Relaxed structures from a DFT study of Ta at the coincidence interface of Mo(110) with β-Si3N4(0001)

They can include metastable forms and reference structures, such as a clean host or a free molecule. Learned potentials proposed many of the starting structures, and made any amorphous part.

A slab (Mo90N64Si48Ta), relaxed in r2SCAN with the first 43 atoms held:
203
Lattice="0 7.7175 0 -13.6428 0 0 0 0 36.51" pbc="T T F"
N -2.222 1.028 15.489
N -11.529 1.501 15.456
N -6.637 1.457 15.515
Si -1.19 2.458 15.539
N -9.056 4.964 15.523
N -4.761 5.199 15.489
N -13.46 5.405 15.544
Si -8.401 1.648 15.637
Si -4.013 3.615 15.604
N -2.261 3.849 15.639
Si -1.586 5.47 15.646
Si -10.848 7.625 15.613
Si -7.99 6.339 15.655
N -9.079 0.025 15.752
Si -12.052 2.371 16.849
Si -2.784 0.249 16.934
Si -5.623 1.343 16.92
N -0.108 2.521 16.851
Si -5.175 6.053 16.932
N -4.514 7.683 16.855
N -8.998 2.539 17.006
N -4.45 2.666 16.996
N -11.335 4.028 17.02
Si -9.538 4.213 17.011
Si -12.49 5.491 16.966
N -6.906 6.341 17.044
N -11.491 6.929 17.059
N -2.11 6.243 17.164
Mo -10.009 7.399 18.808
Mo -0.08 2.378 18.908
Mo -10.734 2.497 18.911
Mo -8.019 2.453 18.875
Mo -2.741 2.455 18.899
Mo -0.84 5.131 18.929
Mo -3.559 5.167 18.913
Mo -12.633 7.645 18.93
Mo -7.268 7.608 18.887
Mo -5.392 2.706 18.978
Mo -6.336 5.132 18.998
Mo -1.684 7.586 19.049
Mo -4.545 7.692 19.109
Mo -11.815 4.852 19.179
Mo -9.018 5.067 19.243
Ta -7.16 4.001 6.36
N -2.457 3.864 6.536
N -9.042 0.09 6.723
N -1.89 0.262 6.81
Si -8.381 1.803 6.814
Si -7.946 6.396 6.826
N -11.58 1.417 6.89
N -6.637 1.997 7.013
N -5.243 4.851 6.981
N -8.8 4.851 7.059
N -0.102 5.24 7.126
Si -10.686 0.108 7.165
Si -3.969 3.767 7.153
Si -1.328 6.483 7.188
Si -1.015 3.756 7.29
N -4.629 7.694 8.12
Si -12.086 2.286 8.217
N -11.396 3.927 8.208
Si -2.871 0.14 8.265
Si -5.629 1.45 8.285
N -0.222 2.641 8.302
Si -9.631 4.059 8.346
Si -5.388 6.081 8.267
N -11.334 6.698 8.328
N -8.992 2.441 8.404
N -4.361 2.691 8.416
Si -12.42 5.313 8.362
N -7.072 6.477 8.411
N -2.254 6.227 8.586
N -2.28 0.998 9.719
N -11.692 1.435 9.743
Si -1.232 2.392 9.744
N -2.245 3.832 9.748
N -4.848 5.227 9.749
N -9.142 0.037 9.786
N -6.605 1.485 9.772
Si -8.385 1.64 9.795
Si -4.025 3.656 9.833
N -9.129 4.915 9.803
N -13.41 5.381 9.829
Si -8.083 6.342 9.804
Si -10.891 7.58 9.827
Si -1.552 5.444 9.907
Si -2.808 0.18 11.19
Si -5.618 1.419 11.206
Si -12.126 2.288 11.187
N -0.251 2.414 11.19
N -11.395 3.894 11.213
Si -9.622 4.075 11.241
Si -5.315 6.106 11.196
N -7.077 6.305 11.25
N -4.569 7.712 11.158
N -8.863 2.483 11.256
N -4.529 2.817 11.253
Si -12.425 5.32 11.266
N -2.058 6.303 11.312
N -11.379 6.734 11.264
N -2.285 1.021 12.631
N -11.607 1.453 12.628
Si -1.235 2.438 12.642
N -4.818 5.252 12.642
N -9.089 0.033 12.728
N -6.6 1.462 12.655
Si -8.365 1.642 12.701
Si -4.037 3.669 12.694
N -2.275 3.86 12.68
N -9.109 4.916 12.68
N -13.426 5.344 12.702
Si -1.556 5.466 12.746
Si -8.046 6.325 12.712
Si -10.845 7.58 12.704
Si -12.101 2.324 14.05
Si -2.804 0.19 14.08
Si -5.611 1.423 14.091
N -0.224 2.448 14.059
N -8.861 2.484 14.147
N -4.524 2.808 14.122
N -11.381 3.933 14.139
Si -9.603 4.088 14.13
Si -12.423 5.353 14.132
Si -5.287 6.101 14.092
N -7.044 6.314 14.149
N -4.563 7.716 14.097
N -2.077 6.304 14.173
N -11.361 6.76 14.158
Mo -11.741 1.158 21.086
Mo -9.004 1.203 21.109
Mo -1.758 3.776 21.105
Mo -13.568 6.318 21.148
Mo -6.294 1.241 21.184
Mo -3.562 1.245 21.162
Mo -0.847 1.193 21.207
Mo -12.669 3.71 21.193
Mo -7.19 3.771 21.232
Mo -4.474 3.814 21.184
Mo -10.84 6.347 21.19
Mo -2.662 6.339 21.179
Mo -8.093 6.414 21.231
Mo -5.404 6.361 21.187
Mo -9.903 3.726 21.253
Mo -13.573 2.465 23.394
Mo -10.839 2.469 23.404
Mo -8.106 2.48 23.422
Mo -5.372 2.494 23.407
Mo -2.655 2.499 23.402
Mo -11.758 5.055 23.41
Mo -9.029 5.064 23.43
Mo -6.299 5.06 23.419
Mo -3.564 5.067 23.401
Mo -0.835 5.051 23.394
Mo -12.654 7.619 23.406
Mo -9.943 7.637 23.399
Mo -7.205 7.643 23.4
Mo -4.472 7.64 23.413
Mo -1.747 7.633 23.392
Mo -11.753 1.197 25.629
Mo -9.022 1.201 25.642
Mo -6.293 1.206 25.641
Mo -3.561 1.204 25.629
Mo -0.835 1.201 25.624
Mo -12.66 3.77 25.632
Mo -9.934 3.771 25.634
Mo -7.201 3.776 25.643
Mo -4.472 3.778 25.641
Mo -1.744 3.773 25.627
Mo -13.573 6.345 25.63
Mo -10.842 6.347 25.643
Mo -2.652 6.347 25.633
Mo -8.115 6.351 25.645
Mo -5.382 6.355 25.639
Mo -13.571 2.486 27.871
Mo -10.843 2.49 27.879
Mo -8.116 2.489 27.879
Mo -5.381 2.487 27.878
Mo -2.653 2.486 27.873
Mo -11.754 5.059 27.873
Mo -9.022 5.064 27.882
Mo -6.293 5.06 27.88
Mo -3.564 5.059 27.875
Mo -0.836 5.06 27.875
Mo -12.663 7.634 27.875
Mo -9.936 7.633 27.878
Mo -7.203 7.635 27.881
Mo -4.475 7.631 27.877
Mo -1.747 7.632 27.874
Mo -11.756 1.203 30.003
Mo -9.025 1.204 30.005
Mo -6.293 1.2 30.003
Mo -3.561 1.203 30.005
Mo -0.837 1.203 30.003
Mo -12.66 3.775 30.005
Mo -9.936 3.774 30.005
Mo -7.202 3.776 30.004
Mo -4.469 3.775 30.003
Mo -1.742 3.775 29.999
Mo -13.572 6.346 30.002
Mo -10.843 6.349 30.007
Mo -8.116 6.345 30.005
Mo -5.383 6.348 30.004
Mo -2.654 6.349 30.001

A slab (Mo90N64Si48Ta, net moment 1 μB), relaxed in r2SCAN with the first 43 atoms held:
203
Lattice="0 7.7175 0 -13.6428 0 0 0 0 36.51" pbc="T T F"
N -2.222 1.028 15.489
N -11.529 1.501 15.456
N -6.637 1.457 15.515
Si -1.19 2.458 15.539
N -9.056 4.964 15.523
N -4.761 5.199 15.489
N -13.46 5.405 15.544
Si -8.401 1.648 15.637
Si -4.013 3.615 15.604
N -2.261 3.849 15.639
Si -1.586 5.47 15.646
Si -10.848 7.625 15.613
Si -7.99 6.339 15.655
N -9.079 0.025 15.752
Si -12.052 2.371 16.849
Si -2.784 0.249 16.934
Si -5.623 1.343 16.92
N -0.108 2.521 16.851
Si -5.175 6.053 16.932
N -4.514 7.683 16.855
N -8.998 2.539 17.006
N -4.45 2.666 16.996
N -11.335 4.028 17.02
Si -9.538 4.213 17.011
Si -12.49 5.491 16.966
N -6.906 6.341 17.044
N -11.491 6.929 17.059
N -2.11 6.243 17.164
Mo -10.009 7.399 18.808
Mo -0.08 2.378 18.908
Mo -10.734 2.497 18.911
Mo -8.019 2.453 18.875
Mo -2.741 2.455 18.899
Mo -0.84 5.131 18.929
Mo -3.559 5.167 18.913
Mo -12.633 7.645 18.93
Mo -7.268 7.608 18.887
Mo -5.392 2.706 18.978
Mo -6.336 5.132 18.998
Mo -1.684 7.586 19.049
Mo -4.545 7.692 19.109
Mo -11.815 4.852 19.179
Mo -9.018 5.067 19.243
Ta -7.168 4.005 6.378
N -2.452 3.858 6.535
N -9.043 0.093 6.725
N -1.887 0.26 6.812
Si -8.372 1.8 6.811
Si -7.953 6.397 6.826
N -11.583 1.417 6.893
N -6.63 1.973 7.002
N -8.831 4.868 7.046
N -5.223 4.865 6.975
N -0.099 5.239 7.125
Si -10.686 0.109 7.164
Si -3.964 3.774 7.154
Si -1.327 6.48 7.187
Si -1.008 3.752 7.283
N -4.625 7.693 8.127
Si -12.086 2.287 8.22
N -11.398 3.926 8.215
Si -2.87 0.138 8.265
Si -5.627 1.448 8.28
N -0.222 2.642 8.304
Si -9.633 4.066 8.338
Si -5.384 6.079 8.262
N -11.335 6.7 8.33
N -8.982 2.451 8.402
N -4.362 2.693 8.415
Si -12.419 5.314 8.363
N -7.071 6.469 8.411
N -2.252 6.224 8.586
N -2.278 0.997 9.72
N -11.69 1.436 9.745
Si -1.234 2.393 9.744
N -9.14 0.04 9.787
N -6.603 1.484 9.772
Si -8.382 1.643 9.791
Si -4.027 3.655 9.832
N -2.247 3.831 9.755
N -9.131 4.918 9.803
N -4.848 5.227 9.751
N -13.411 5.381 9.831
Si -8.082 6.342 9.802
Si -10.889 7.581 9.826
Si -1.553 5.442 9.908
Si -2.807 0.18 11.189
Si -5.617 1.418 11.203
Si -12.125 2.289 11.186
N -0.25 2.414 11.191
N -11.395 3.895 11.218
Si -9.622 4.076 11.238
Si -5.315 6.105 11.194
N -4.568 7.711 11.163
N -8.861 2.485 11.257
N -4.529 2.816 11.255
Si -12.425 5.32 11.265
N -7.077 6.305 11.252
N -2.058 6.302 11.314
N -11.378 6.735 11.265
N -2.285 1.021 12.632
N -11.606 1.453 12.63
Si -1.234 2.438 12.642
N -4.818 5.252 12.643
N -9.089 0.033 12.731
N -6.6 1.461 12.655
Si -8.365 1.642 12.7
Si -4.037 3.669 12.693
N -2.275 3.86 12.685
N -9.109 4.917 12.681
N -13.426 5.344 12.703
Si -1.556 5.466 12.745
Si -8.046 6.325 12.711
Si -10.844 7.581 12.703
Si -12.101 2.324 14.048
Si -2.804 0.189 14.078
Si -5.611 1.423 14.089
N -0.224 2.448 14.061
N -8.86 2.484 14.149
N -4.524 2.808 14.124
N -11.381 3.933 14.143
Si -9.603 4.088 14.127
Si -12.422 5.353 14.13
Si -5.288 6.102 14.09
N -4.563 7.716 14.101
N -7.044 6.315 14.151
N -2.077 6.304 14.175
N -11.361 6.761 14.16
Mo -11.741 1.157 21.085
Mo -9.004 1.202 21.11
Mo -1.758 3.776 21.105
Mo -13.568 6.318 21.148
Mo -6.294 1.241 21.183
Mo -3.562 1.245 21.162
Mo -0.847 1.193 21.208
Mo -12.668 3.71 21.193
Mo -7.189 3.77 21.232
Mo -4.474 3.814 21.184
Mo -10.841 6.347 21.191
Mo -2.661 6.339 21.179
Mo -8.093 6.414 21.231
Mo -5.404 6.361 21.187
Mo -9.902 3.726 21.252
Mo -13.573 2.465 23.394
Mo -10.839 2.469 23.404
Mo -8.106 2.48 23.422
Mo -5.372 2.493 23.407
Mo -2.655 2.499 23.402
Mo -11.758 5.055 23.41
Mo -9.029 5.064 23.431
Mo -6.299 5.059 23.419
Mo -3.564 5.067 23.401
Mo -0.835 5.051 23.394
Mo -12.654 7.619 23.406
Mo -9.943 7.637 23.399
Mo -7.205 7.643 23.4
Mo -4.472 7.64 23.413
Mo -1.747 7.632 23.392
Mo -11.753 1.196 25.629
Mo -9.022 1.201 25.642
Mo -6.293 1.206 25.641
Mo -3.561 1.204 25.629
Mo -0.835 1.201 25.624
Mo -12.66 3.77 25.632
Mo -9.934 3.771 25.634
Mo -7.201 3.775 25.643
Mo -4.472 3.778 25.641
Mo -1.744 3.773 25.627
Mo -13.573 6.344 25.63
Mo -10.842 6.347 25.643
Mo -2.652 6.346 25.633
Mo -8.115 6.351 25.645
Mo -5.382 6.355 25.639
Mo -13.571 2.486 27.871
Mo -10.843 2.49 27.879
Mo -8.116 2.488 27.879
Mo -5.381 2.487 27.878
Mo -2.653 2.486 27.873
Mo -11.753 5.059 27.873
Mo -9.022 5.063 27.882
Mo -6.293 5.06 27.88
Mo -3.564 5.059 27.875
Mo -0.836 5.059 27.875
Mo -12.663 7.633 27.875
Mo -9.936 7.633 27.878
Mo -7.203 7.635 27.881
Mo -4.475 7.631 27.877
Mo -1.747 7.632 27.874
Mo -11.756 1.202 30.003
Mo -9.025 1.204 30.005
Mo -6.293 1.2 30.003
Mo -3.561 1.203 30.005
Mo -0.837 1.203 30.003
Mo -12.66 3.775 30.005
Mo -9.936 3.773 30.005
Mo -7.202 3.775 30.004
Mo -4.469 3.775 30.003
Mo -1.742 3.775 29.999
Mo -13.572 6.346 30.002
Mo -10.843 6.349 30.007
Mo -8.116 6.345 30.005
Mo -5.383 6.347 30.004
Mo -2.654 6.349 30.001
